Relaxed surfaces of Cu10Sb3 (P63/m)

Miller indices refer to the conventional cell with roughly a = 10.1 Å, c = 4.3 Å. A slab's termination, or an adsorbate's site, needn't be the most stable one. Unless it was free, the lattice is the bulk crystal's, which may come from another functional.

A (11-20) slab (40 Cu and 12 Sb atoms), relaxed in RPBE with the first 18 atoms held:
52
Lattice="4.359 0 0 0 17.7537 0 0 0 24.4652" pbc="T T F"
Cu 1.09 9.315 10.536
Cu 3.269 15.126 10.561
Sb 1.09 16.811 11.049
Cu 3.269 4.958 11.114
Sb 1.09 6.602 11.496
Cu 3.269 12.585 11.479
Sb 3.269 2.275 11.818
Cu 1.09 14.045 11.835
Cu 1.09 3.919 12.2
Sb 3.269 9.819 12.265
Cu 1.09 11.505 12.753
Cu 3.269 17.316 12.778
Cu 1.09 1.03 13.119
Cu 3.269 7.023 13.2
Cu 1.09 8.666 13.498
Sb 3.269 14.537 13.45
Cu 3.269 4.482 13.773
Cu 1.09 16.286 13.878
Sb 3.269 0.815 7.068
Cu 1.09 2.264 7.819
Cu 3.269 8.353 7.885
Sb 3.269 5.558 8.132
Cu 1.09 9.632 8.127
Cu 3.269 16.075 8.248
Cu 1.09 17.52 8.41
Cu 1.09 7.174 8.701
Cu 3.269 13.469 8.784
Cu 3.269 2.946 9.006
Cu 1.09 14.845 9.051
Cu 1.09 4.439 9.441
Cu 3.269 10.409 9.383
Sb 1.09 12.111 9.579
Cu 3.269 0.392 9.808
Cu 1.09 1.921 10.255
Cu 3.269 7.715 10.252
Cu 1.09 6.017 14.128
Cu 3.269 11.822 14.266
Cu 1.09 13.393 14.473
Cu 3.269 1.348 14.691
Cu 3.269 9.148 15.041
Sb 1.09 2.981 15.242
Cu 1.09 10.727 15.262
Cu 3.269 16.592 15.424
Cu 1.09 0.29 15.602
Cu 3.269 6.49 15.646
Cu 3.269 13.951 16.164
Cu 3.269 4.036 16.273
Sb 1.09 7.997 16.314
Cu 1.09 5.322 16.521
Sb 1.09 15.572 16.806
Cu 1.09 12.801 16.854
Sb 3.269 11.286 16.979

A (11-20) slab (40 Cu and 12 Sb atoms), relaxed in RPBE with the first 27 atoms held:
52
Lattice="4.359 0 0 0 17.7537 0 0 0 24.4652" pbc="T T F"
Sb 3.269 0.815 5.818
Cu 1.09 2.264 6.569
Cu 3.269 8.353 6.635
Sb 3.269 5.558 6.882
Cu 1.09 9.632 6.877
Cu 3.269 16.075 6.998
Cu 1.09 17.52 7.16
Cu 1.09 7.174 7.451
Cu 3.269 13.469 7.534
Cu 3.269 2.946 7.756
Cu 1.09 14.845 7.801
Cu 3.269 10.409 8.133
Cu 1.09 4.439 8.191
Sb 1.09 12.111 8.329
Cu 3.269 0.392 8.558
Cu 1.09 1.921 9.005
Cu 3.269 7.715 9.002
Cu 1.09 9.315 9.286
Cu 3.269 15.126 9.311
Sb 1.09 16.811 9.799
Cu 3.269 4.958 9.864
Sb 1.09 6.602 10.246
Cu 3.269 12.585 10.229
Sb 3.269 2.275 10.568
Cu 1.09 14.045 10.585
Cu 1.09 3.919 10.95
Sb 3.269 9.819 11.015
Cu 1.09 11.464 11.32
Cu 3.269 17.412 11.708
Cu 1.09 1.068 11.876
Cu 3.269 7.215 11.91
Sb 3.269 14.672 12.048
Cu 3.269 4.643 12.415
Cu 1.09 8.705 12.471
Cu 1.09 16.211 12.735
Cu 1.09 6.114 12.862
Cu 3.269 11.899 12.91
Cu 1.09 13.409 13.09
Cu 3.269 1.462 13.536
Sb 1.09 3.089 13.929
Cu 3.269 9.258 13.884
Cu 1.09 10.868 13.95
Cu 1.09 0.359 14.328
Cu 3.269 16.684 14.254
Cu 3.269 6.609 14.361
Cu 3.269 14.061 14.778
Cu 3.269 4.14 14.92
Cu 1.09 5.42 15.238
Sb 1.09 8.089 15.172
Cu 1.09 12.948 15.51
Sb 3.269 11.435 15.648
Sb 1.09 15.668 15.582

A (11-20) slab (40 Cu and 12 Sb atoms), relaxed in RPBE with the first 27 atoms held:
52
Lattice="4.359 0 0 0 17.7537 0 0 0 24.4652" pbc="T T F"
Sb 3.269 11.286 6.237
Cu 1.09 12.801 6.362
Sb 1.09 15.572 6.409
Cu 1.09 5.322 6.695
Cu 3.269 4.036 6.942
Sb 1.09 7.997 6.901
Cu 3.269 13.951 7.052
Cu 1.09 0.29 7.613
Cu 3.269 6.49 7.569
Cu 3.269 16.592 7.792
Sb 1.09 2.981 7.973
Cu 1.09 10.727 7.953
Cu 3.269 9.148 8.174
Cu 3.269 1.348 8.525
Cu 1.09 13.393 8.742
Cu 3.269 11.822 8.949
Cu 1.09 6.017 9.087
Cu 1.09 16.286 9.337
Cu 3.269 4.482 9.442
Cu 1.09 8.666 9.717
Sb 3.269 14.537 9.765
Cu 3.269 7.023 10.015
Cu 1.09 1.03 10.096
Cu 3.269 17.316 10.437
Cu 1.09 11.505 10.462
Cu 1.09 3.919 11.015
Sb 3.269 9.819 10.95
Sb 3.269 2.322 11.292
Cu 1.09 13.9 11.455
Sb 1.09 6.471 11.695
Cu 3.269 12.485 11.764
Sb 1.09 16.799 12.134
Cu 3.269 4.869 12.519
Cu 1.09 9.109 12.452
Cu 3.269 15.135 12.458
Cu 1.09 1.972 12.925
Cu 3.269 7.569 12.928
Cu 3.269 0.438 13.322
Cu 3.269 10.299 13.693
Sb 1.09 12.07 13.692
Cu 1.09 4.4 13.966
Cu 1.09 14.836 14.065
Cu 3.269 2.893 14.266
Cu 3.269 13.515 14.314
Cu 1.09 7.068 14.508
Cu 1.09 17.506 14.73
Cu 3.269 16.069 14.825
Cu 1.09 9.553 14.876
Sb 3.269 5.506 15.282
Cu 3.269 8.293 15.256
Cu 1.09 2.191 15.404
Sb 3.269 0.736 16.106

A (11-20) slab with H added as an adsorbate (80 Cu, 1 H and 24 Sb atoms), relaxed in RPBE with the first 54 atoms held:
105
Lattice="8.7179 0 0 0 17.7537 0 0 0 24.4652" pbc="T T F"
Sb 3.269 11.286 6.237
Sb 7.628 11.286 6.237
Cu 1.09 12.801 6.362
Cu 5.449 12.801 6.362
Sb 1.09 15.572 6.409
Sb 5.449 15.572 6.409
Cu 1.09 5.322 6.695
Cu 5.449 5.322 6.695
Cu 3.269 4.036 6.942
Cu 7.628 4.036 6.942
Sb 1.09 7.997 6.901
Sb 5.449 7.997 6.901
Cu 3.269 13.951 7.052
Cu 7.628 13.951 7.052
Cu 1.09 0.29 7.613
Cu 5.449 0.29 7.613
Cu 3.269 6.49 7.569
Cu 7.628 6.49 7.569
Cu 3.269 16.592 7.792
Cu 7.628 16.592 7.792
Sb 1.09 2.981 7.973
Sb 5.449 2.981 7.973
Cu 1.09 10.727 7.953
Cu 5.449 10.727 7.953
Cu 3.269 9.148 8.174
Cu 7.628 9.148 8.174
Cu 3.269 1.348 8.525
Cu 7.628 1.348 8.525
Cu 1.09 13.393 8.742
Cu 5.449 13.393 8.742
Cu 3.269 11.822 8.949
Cu 7.628 11.822 8.949
Cu 1.09 6.017 9.087
Cu 5.449 6.017 9.087
Cu 1.09 16.286 9.337
Cu 5.449 16.286 9.337
Cu 3.269 4.482 9.442
Cu 7.628 4.482 9.442
Cu 1.09 8.666 9.717
Cu 5.449 8.666 9.717
Sb 3.269 14.537 9.765
Sb 7.628 14.537 9.765
Cu 3.269 7.023 10.015
Cu 7.628 7.023 10.015
Cu 1.09 1.03 10.096
Cu 5.449 1.03 10.096
Cu 3.269 17.316 10.437
Cu 7.628 17.316 10.437
Cu 1.09 11.505 10.462
Cu 5.449 11.505 10.462
Cu 1.09 3.919 11.015
Cu 5.449 3.919 11.015
Sb 3.269 9.819 10.95
Sb 7.628 9.819 10.95
Sb 3.268 2.313 11.289
Sb 7.628 2.313 11.287
Cu 1.092 13.91 11.441
Cu 5.461 13.907 11.444
Sb 1.111 6.48 11.674
Sb 5.43 6.47 11.7
Cu 3.279 12.492 11.727
Cu 7.64 12.478 11.757
Sb 1.092 16.803 12.143
Sb 5.453 16.806 12.146
Cu 5.441 9.108 12.45
Cu 3.264 4.861 12.505
Cu 7.631 4.886 12.501
Cu 3.276 15.137 12.457
Cu 7.634 15.14 12.459
Cu 1.103 9.114 12.555
Cu 1.087 1.982 12.922
Cu 5.447 1.99 12.923
Cu 7.623 7.569 12.909
Cu 3.271 7.558 13.024
Cu 3.271 0.444 13.336
Cu 7.629 0.451 13.341
Cu 3.3 10.308 13.649
Sb 1.11 12.052 13.647
Cu 7.7 10.276 13.71
Sb 5.477 12.058 13.658
Cu 1.077 4.388 13.968
Cu 5.431 4.409 13.965
Cu 1.102 14.832 14.066
Cu 5.461 14.83 14.066
Cu 3.264 2.9 14.269
Cu 7.62 2.906 14.259
Cu 3.285 13.499 14.294
Cu 7.651 13.507 14.306
Cu 1.046 7.041 14.448
Cu 5.386 7.093 14.547
Cu 1.095 17.491 14.748
Cu 5.453 17.491 14.75
Cu 3.28 16.063 14.823
Cu 7.636 16.066 14.827
Cu 5.463 9.569 14.868
Cu 1.101 9.568 15.034
Cu 7.605 8.274 15.242
Sb 7.585 5.521 15.269
Sb 3.242 5.552 15.264
Cu 1.082 2.18 15.396
Cu 5.448 2.185 15.394
Cu 3.237 8.362 15.377
Sb 3.27 0.739 16.116
Sb 7.627 0.734 16.119
H 2.162 9.251 16.267

A (11-20) slab with H added as an adsorbate (80 Cu, 1 H and 24 Sb atoms), relaxed in RPBE with the first 54 atoms held:
105
Lattice="8.7179 0 0 0 17.7537 0 0 0 24.4652" pbc="T T F"
Sb 3.269 0.815 5.818
Sb 7.628 0.815 5.818
Cu 1.09 2.264 6.569
Cu 5.449 2.264 6.569
Cu 3.269 8.353 6.635
Cu 7.628 8.353 6.635
Sb 3.269 5.558 6.882
Sb 7.628 5.558 6.882
Cu 1.09 9.632 6.877
Cu 5.449 9.632 6.877
Cu 3.269 16.075 6.998
Cu 7.628 16.075 6.998
Cu 1.09 17.52 7.16
Cu 5.449 17.52 7.16
Cu 1.09 7.174 7.451
Cu 5.449 7.174 7.451
Cu 3.269 13.469 7.534
Cu 7.628 13.469 7.534
Cu 3.269 2.946 7.756
Cu 7.628 2.946 7.756
Cu 1.09 14.845 7.801
Cu 5.449 14.845 7.801
Cu 3.269 10.409 8.133
Cu 7.628 10.409 8.133
Cu 1.09 4.439 8.191
Cu 5.449 4.439 8.191
Sb 1.09 12.111 8.329
Sb 5.449 12.111 8.329
Cu 3.269 0.392 8.558
Cu 7.628 0.392 8.558
Cu 1.09 1.921 9.005
Cu 5.449 1.921 9.005
Cu 3.269 7.715 9.002
Cu 7.628 7.715 9.002
Cu 1.09 9.315 9.286
Cu 5.449 9.315 9.286
Cu 3.269 15.126 9.311
Cu 7.628 15.126 9.311
Sb 1.09 16.811 9.799
Sb 5.449 16.811 9.799
Cu 3.269 4.958 9.864
Cu 7.628 4.958 9.864
Sb 1.09 6.602 10.246
Sb 5.449 6.602 10.246
Cu 3.269 12.585 10.229
Cu 7.628 12.585 10.229
Sb 3.269 2.275 10.568
Sb 7.628 2.275 10.568
Cu 1.09 14.045 10.585
Cu 5.449 14.045 10.585
Cu 1.09 3.919 10.95
Cu 5.449 3.919 10.95
Sb 3.269 9.819 11.015
Sb 7.628 9.819 11.015
Cu 1.089 11.469 11.308
Cu 5.45 11.469 11.31
Cu 7.621 17.408 11.705
Cu 3.276 17.466 11.832
Cu 1.082 1.065 11.875
Cu 5.456 1.088 11.889
Cu 7.625 7.221 11.931
Cu 3.266 7.228 12.002
Sb 3.272 14.698 12.041
Sb 7.629 14.669 12.047
Cu 3.269 4.662 12.399
Cu 7.613 4.667 12.388
Cu 1.085 8.724 12.458
Cu 5.453 8.739 12.463
Cu 1.091 16.199 12.767
Cu 5.456 16.205 12.77
Cu 1.085 6.117 12.882
Cu 5.45 6.136 12.882
Cu 3.273 11.904 12.905
Cu 7.628 11.904 12.912
Cu 1.099 13.407 13.083
Cu 5.443 13.411 13.086
Cu 7.652 1.451 13.535
Cu 3.295 1.528 13.652
Sb 1.096 3.122 13.822
Sb 5.509 3.126 13.881
Cu 3.275 9.228 13.905
Cu 7.625 9.269 13.872
Cu 1.093 10.87 13.957
Cu 5.45 10.872 13.965
Cu 1.113 0.368 14.322
Cu 5.472 0.37 14.329
Cu 3.286 16.703 14.316
Cu 7.644 16.685 14.266
Cu 3.295 6.567 14.441
Cu 7.678 6.594 14.384
Cu 3.276 14.07 14.769
Cu 7.638 14.067 14.774
Cu 3.313 4.051 14.922
Cu 7.696 4.147 14.918
Sb 1.063 8.126 15.142
Sb 5.494 8.088 15.157
Cu 1.162 5.413 15.317
Cu 5.521 5.41 15.261
Cu 1.1 12.96 15.503
Cu 5.453 12.965 15.506
Sb 3.277 11.442 15.636
Sb 7.634 11.453 15.649
Sb 1.099 15.682 15.593
Sb 5.467 15.683 15.595
H 2.875 5.416 15.809

A (11-20) slab with H added as an adsorbate (80 Cu, 1 H and 24 Sb atoms), relaxed in RPBE with the first 54 atoms held:
105
Lattice="8.7179 0 0 0 17.7537 0 0 0 24.4652" pbc="T T F"
Sb 3.269 11.286 6.237
Sb 7.628 11.286 6.237
Cu 1.09 12.801 6.362
Cu 5.449 12.801 6.362
Sb 1.09 15.572 6.409
Sb 5.449 15.572 6.409
Cu 1.09 5.322 6.695
Cu 5.449 5.322 6.695
Cu 3.269 4.036 6.942
Cu 7.628 4.036 6.942
Sb 1.09 7.997 6.901
Sb 5.449 7.997 6.901
Cu 3.269 13.951 7.052
Cu 7.628 13.951 7.052
Cu 1.09 0.29 7.613
Cu 5.449 0.29 7.613
Cu 3.269 6.49 7.569
Cu 7.628 6.49 7.569
Cu 3.269 16.592 7.792
Cu 7.628 16.592 7.792
Sb 1.09 2.981 7.973
Sb 5.449 2.981 7.973
Cu 1.09 10.727 7.953
Cu 5.449 10.727 7.953
Cu 3.269 9.148 8.174
Cu 7.628 9.148 8.174
Cu 3.269 1.348 8.525
Cu 7.628 1.348 8.525
Cu 1.09 13.393 8.742
Cu 5.449 13.393 8.742
Cu 3.269 11.822 8.949
Cu 7.628 11.822 8.949
Cu 1.09 6.017 9.087
Cu 5.449 6.017 9.087
Cu 1.09 16.286 9.337
Cu 5.449 16.286 9.337
Cu 3.269 4.482 9.442
Cu 7.628 4.482 9.442
Cu 1.09 8.666 9.717
Cu 5.449 8.666 9.717
Sb 3.269 14.537 9.765
Sb 7.628 14.537 9.765
Cu 3.269 7.023 10.015
Cu 7.628 7.023 10.015
Cu 1.09 1.03 10.096
Cu 5.449 1.03 10.096
Cu 3.269 17.316 10.437
Cu 7.628 17.316 10.437
Cu 1.09 11.505 10.462
Cu 5.449 11.505 10.462
Cu 1.09 3.919 11.015
Cu 5.449 3.919 11.015
Sb 3.269 9.819 10.95
Sb 7.628 9.819 10.95
Sb 3.265 2.309 11.279
Sb 7.63 2.305 11.276
Cu 1.092 13.912 11.439
Cu 5.454 13.904 11.443
Sb 1.097 6.486 11.709
Sb 5.459 6.475 11.701
Cu 3.272 12.483 11.74
Cu 7.638 12.48 11.753
Sb 1.087 16.795 12.142
Sb 5.445 16.801 12.142
Cu 5.45 9.103 12.448
Cu 3.266 4.873 12.467
Cu 7.637 4.864 12.471
Cu 1.089 9.126 12.453
Cu 3.267 15.127 12.461
Cu 7.626 15.136 12.46
Cu 1.082 2.01 12.921
Cu 5.45 1.966 12.908
Cu 7.658 7.541 12.986
Cu 3.265 7.563 12.966
Cu 3.26 0.438 13.327
Cu 7.629 0.445 13.331
Cu 3.257 10.314 13.66
Cu 7.604 10.291 13.688
Sb 1.076 12.042 13.683
Sb 5.447 12.07 13.658
Cu 5.448 4.395 13.908
Cu 1.081 4.435 13.986
Cu 1.086 14.837 14.077
Cu 5.444 14.835 14.076
Cu 3.266 2.891 14.237
Cu 7.627 2.908 14.254
Cu 3.258 13.496 14.307
Cu 7.628 13.507 14.31
Cu 5.371 7.1 14.524
Cu 1.061 7.049 14.74
Cu 1.087 17.502 14.742
Cu 5.446 17.492 14.745
Cu 3.267 16.063 14.824
Cu 7.625 16.07 14.826
Cu 1.026 9.584 14.909
Cu 5.391 9.576 14.87
Sb 3.29 5.474 15.251
Sb 7.566 5.527 15.265
Cu 3.222 8.341 15.317
Cu 7.53 8.319 15.286
Cu 1.089 2.195 15.391
Cu 5.444 2.19 15.378
H 1.584 8.355 15.916
Sb 3.266 0.74 16.107
Sb 7.625 0.747 16.109

A (11-20) slab with H added as an adsorbate (80 Cu, 1 H and 24 Sb atoms), relaxed in RPBE with the first 54 atoms held:
105
Lattice="8.7179 0 0 0 17.7537 0 0 0 24.4652" pbc="T T F"
Sb 3.269 0.815 5.818
Sb 7.628 0.815 5.818
Cu 1.09 2.264 6.569
Cu 5.449 2.264 6.569
Cu 3.269 8.353 6.635
Cu 7.628 8.353 6.635
Sb 3.269 5.558 6.882
Sb 7.628 5.558 6.882
Cu 1.09 9.632 6.877
Cu 5.449 9.632 6.877
Cu 3.269 16.075 6.998
Cu 7.628 16.075 6.998
Cu 1.09 17.52 7.16
Cu 5.449 17.52 7.16
Cu 1.09 7.174 7.451
Cu 5.449 7.174 7.451
Cu 3.269 13.469 7.534
Cu 7.628 13.469 7.534
Cu 3.269 2.946 7.756
Cu 7.628 2.946 7.756
Cu 1.09 14.845 7.801
Cu 5.449 14.845 7.801
Cu 3.269 10.409 8.133
Cu 7.628 10.409 8.133
Cu 1.09 4.439 8.191
Cu 5.449 4.439 8.191
Sb 1.09 12.111 8.329
Sb 5.449 12.111 8.329
Cu 3.269 0.392 8.558
Cu 7.628 0.392 8.558
Cu 1.09 1.921 9.005
Cu 5.449 1.921 9.005
Cu 3.269 7.715 9.002
Cu 7.628 7.715 9.002
Cu 1.09 9.315 9.286
Cu 5.449 9.315 9.286
Cu 3.269 15.126 9.311
Cu 7.628 15.126 9.311
Sb 1.09 16.811 9.799
Sb 5.449 16.811 9.799
Cu 3.269 4.958 9.864
Cu 7.628 4.958 9.864
Sb 1.09 6.602 10.246
Sb 5.449 6.602 10.246
Cu 3.269 12.585 10.229
Cu 7.628 12.585 10.229
Sb 3.269 2.275 10.568
Sb 7.628 2.275 10.568
Cu 1.09 14.045 10.585
Cu 5.449 14.045 10.585
Cu 1.09 3.919 10.95
Cu 5.449 3.919 10.95
Sb 3.269 9.819 11.015
Sb 7.628 9.819 11.015
Cu 1.089 11.469 11.308
Cu 5.45 11.469 11.308
Cu 7.628 17.401 11.694
Cu 3.269 17.471 11.848
Cu 1.081 1.075 11.88
Cu 5.458 1.075 11.88
Cu 7.628 7.219 11.932
Cu 3.269 7.226 11.993
Sb 3.269 14.7 12.041
Sb 7.628 14.666 12.048
Cu 3.269 4.662 12.391
Cu 7.628 4.664 12.393
Cu 1.085 8.729 12.461
Cu 5.453 8.729 12.461
Cu 1.087 16.2 12.771
Cu 5.451 16.2 12.771
Cu 1.083 6.124 12.885
Cu 5.455 6.124 12.885
Cu 3.269 11.904 12.904
Cu 7.628 11.901 12.913
Cu 1.098 13.408 13.085
Cu 5.441 13.408 13.085
Cu 7.628 1.439 13.528
Cu 3.269 1.541 13.655
Sb 1.047 3.128 13.852
Sb 5.492 3.128 13.852
Cu 3.269 9.229 13.902
Cu 7.628 9.266 13.873
Cu 1.09 10.87 13.961
Cu 5.448 10.87 13.961
Cu 1.092 0.371 14.324
Cu 5.446 0.371 14.324
Cu 3.269 16.707 14.324
Cu 7.628 16.681 14.265
Cu 3.269 6.564 14.422
Cu 7.628 6.6 14.386
Cu 3.269 14.07 14.769
Cu 7.628 14.065 14.775
Cu 3.269 4.018 14.9
Cu 7.628 4.171 14.941
Sb 1.056 8.105 15.15
Sb 5.483 8.105 15.15
Cu 1.129 5.411 15.296
Cu 5.41 5.411 15.296
Cu 1.093 12.961 15.505
Cu 5.445 12.961 15.505
Sb 3.269 11.44 15.635
Sb 7.628 11.452 15.648
Sb 1.085 15.681 15.594
Sb 5.454 15.681 15.594
H 3.269 5.424 15.788

A (11-20) slab with CH3 added as an adsorbate (1 C, 80 Cu, 3 H and 24 Sb atoms), relaxed in RPBE with the first 54 atoms held:
108
Lattice="8.7179 0 0 0 17.7537 0 0 0 24.4652" pbc="T T F"
Sb 3.269 0.815 5.818
Sb 7.628 0.815 5.818
Cu 1.09 2.264 6.569
Cu 5.449 2.264 6.569
Cu 3.269 8.353 6.635
Cu 7.628 8.353 6.635
Sb 3.269 5.558 6.882
Sb 7.628 5.558 6.882
Cu 1.09 9.632 6.877
Cu 5.449 9.632 6.877
Cu 3.269 16.075 6.998
Cu 7.628 16.075 6.998
Cu 1.09 17.52 7.16
Cu 5.449 17.52 7.16
Cu 1.09 7.174 7.451
Cu 5.449 7.174 7.451
Cu 3.269 13.469 7.534
Cu 7.628 13.469 7.534
Cu 3.269 2.946 7.756
Cu 7.628 2.946 7.756
Cu 1.09 14.845 7.801
Cu 5.449 14.845 7.801
Cu 3.269 10.409 8.133
Cu 7.628 10.409 8.133
Cu 1.09 4.439 8.191
Cu 5.449 4.439 8.191
Sb 1.09 12.111 8.329
Sb 5.449 12.111 8.329
Cu 3.269 0.392 8.558
Cu 7.628 0.392 8.558
Cu 1.09 1.921 9.005
Cu 5.449 1.921 9.005
Cu 3.269 7.715 9.002
Cu 7.628 7.715 9.002
Cu 1.09 9.315 9.286
Cu 5.449 9.315 9.286
Cu 3.269 15.126 9.311
Cu 7.628 15.126 9.311
Sb 1.09 16.811 9.799
Sb 5.449 16.811 9.799
Cu 3.269 4.958 9.864
Cu 7.628 4.958 9.864
Sb 1.09 6.602 10.246
Sb 5.449 6.602 10.246
Cu 3.269 12.585 10.229
Cu 7.628 12.585 10.229
Sb 3.269 2.275 10.568
Sb 7.628 2.275 10.568
Cu 1.09 14.045 10.585
Cu 5.449 14.045 10.585
Cu 1.09 3.919 10.95
Cu 5.449 3.919 10.95
Sb 3.269 9.819 11.015
Sb 7.628 9.819 11.015
Cu 1.09 11.465 11.313
Cu 5.451 11.465 11.316
Cu 3.276 17.41 11.72
Cu 7.611 17.415 11.731
Cu 1.085 1.042 11.861
Cu 5.445 1.082 11.879
Cu 3.264 7.175 11.872
Cu 7.652 7.222 11.925
Sb 3.272 14.677 12.047
Sb 7.628 14.682 12.045
Cu 7.613 4.665 12.367
Cu 3.303 4.62 12.507
Cu 1.108 8.715 12.452
Cu 5.451 8.733 12.469
Cu 1.089 16.202 12.776
Cu 5.447 16.213 12.78
Cu 1.106 6.091 12.94
Cu 5.472 6.142 12.861
Cu 3.276 11.91 12.911
Cu 7.633 11.905 12.908
Cu 1.091 13.41 13.083
Cu 5.455 13.414 13.086
Cu 3.271 1.477 13.531
Cu 7.628 1.504 13.518
Sb 1.12 3.15 13.739
Sb 5.423 3.144 13.898
Cu 3.288 9.294 13.883
Cu 7.644 9.26 13.878
Cu 1.094 10.879 13.961
Cu 5.462 10.885 13.968
Cu 1.086 0.396 14.313
Cu 5.454 0.4 14.325
Cu 3.323 6.651 14.311
Cu 3.27 16.711 14.276
Cu 7.629 16.724 14.28
Cu 7.699 6.599 14.379
Cu 7.684 4.119 14.834
Cu 3.272 14.089 14.782
Cu 7.635 14.091 14.773
Cu 3.291 4.168 15.123
Sb 1.11 8.107 15.123
Cu 5.54 5.442 15.225
Sb 5.494 8.103 15.164
Cu 1.2 5.407 15.393
Cu 1.096 12.98 15.507
Cu 5.455 12.985 15.509
Sb 3.277 11.467 15.647
Sb 7.636 11.469 15.642
Sb 1.092 15.71 15.589
Sb 5.452 15.708 15.59
C 2.482 4.573 16.992
H 2.592 3.529 17.327
H 1.462 4.864 17.343
H 3.187 5.216 17.53

A (11-20) slab with CH3 added as an adsorbate (1 C, 80 Cu, 3 H and 24 Sb atoms), relaxed in RPBE with the first 54 atoms held:
108
Lattice="8.7179 0 0 0 17.7537 0 0 0 24.4652" pbc="T T F"
Sb 3.269 0.815 5.818
Sb 7.628 0.815 5.818
Cu 1.09 2.264 6.569
Cu 5.449 2.264 6.569
Cu 3.269 8.353 6.635
Cu 7.628 8.353 6.635
Sb 3.269 5.558 6.882
Sb 7.628 5.558 6.882
Cu 1.09 9.632 6.877
Cu 5.449 9.632 6.877
Cu 3.269 16.075 6.998
Cu 7.628 16.075 6.998
Cu 1.09 17.52 7.16
Cu 5.449 17.52 7.16
Cu 1.09 7.174 7.451
Cu 5.449 7.174 7.451
Cu 3.269 13.469 7.534
Cu 7.628 13.469 7.534
Cu 3.269 2.946 7.756
Cu 7.628 2.946 7.756
Cu 1.09 14.845 7.801
Cu 5.449 14.845 7.801
Cu 3.269 10.409 8.133
Cu 7.628 10.409 8.133
Cu 1.09 4.439 8.191
Cu 5.449 4.439 8.191
Sb 1.09 12.111 8.329
Sb 5.449 12.111 8.329
Cu 3.269 0.392 8.558
Cu 7.628 0.392 8.558
Cu 1.09 1.921 9.005
Cu 5.449 1.921 9.005
Cu 3.269 7.715 9.002
Cu 7.628 7.715 9.002
Cu 1.09 9.315 9.286
Cu 5.449 9.315 9.286
Cu 3.269 15.126 9.311
Cu 7.628 15.126 9.311
Sb 1.09 16.811 9.799
Sb 5.449 16.811 9.799
Cu 3.269 4.958 9.864
Cu 7.628 4.958 9.864
Sb 1.09 6.602 10.246
Sb 5.449 6.602 10.246
Cu 3.269 12.585 10.229
Cu 7.628 12.585 10.229
Sb 3.269 2.275 10.568
Sb 7.628 2.275 10.568
Cu 1.09 14.045 10.585
Cu 5.449 14.045 10.585
Cu 1.09 3.919 10.95
Cu 5.449 3.919 10.95
Sb 3.269 9.819 11.015
Sb 7.628 9.819 11.015
Cu 1.09 11.485 11.315
Cu 5.449 11.486 11.315
Cu 5.45 1.068 11.714
Cu 1.088 1.223 11.866
Cu 3.253 7.218 11.886
Cu 7.644 7.218 11.886
Sb 3.256 14.751 12.054
Sb 7.642 14.752 12.054
Cu 3.249 0.04 12.387
Cu 7.648 0.031 12.383
Cu 3.282 4.665 12.399
Cu 7.615 4.665 12.399
Cu 5.449 8.735 12.428
Cu 1.09 8.679 12.461
Cu 5.448 16.206 12.658
Cu 1.091 16.295 12.657
Cu 1.09 6.044 12.838
Cu 5.449 6.178 12.853
Cu 3.27 11.913 12.894
Cu 7.628 11.912 12.894
Cu 1.09 13.435 13.101
Cu 5.449 13.436 13.092
Sb 5.449 3.033 13.829
Cu 3.259 9.197 13.861
Cu 7.638 9.197 13.861
Cu 1.09 10.829 13.926
Cu 5.449 10.835 13.924
Cu 5.45 0.315 14.208
Cu 1.092 0.302 14.313
Cu 3.245 6.539 14.312
Cu 7.653 6.539 14.312
Cu 3.237 1.546 14.41
Cu 7.664 1.546 14.398
Cu 3.266 16.607 14.534
Cu 7.633 16.609 14.537
Cu 3.267 13.95 14.74
Cu 7.63 13.95 14.739
Cu 3.249 4.065 14.888
Cu 7.649 4.065 14.888
Sb 1.09 8.009 15.147
Sb 5.448 8.037 15.124
Cu 1.09 5.278 15.152
Cu 5.449 5.357 15.158
Cu 1.09 12.847 15.503
Cu 5.449 12.856 15.494
Sb 1.089 2.66 15.623
Sb 3.269 11.338 15.634
Sb 7.628 11.338 15.633
Sb 1.09 15.516 15.622
Sb 5.449 15.55 15.591
C 1.086 2.21 17.783
H 1.047 1.124 17.909
H 2.005 2.616 18.22
H 0.208 2.683 18.233
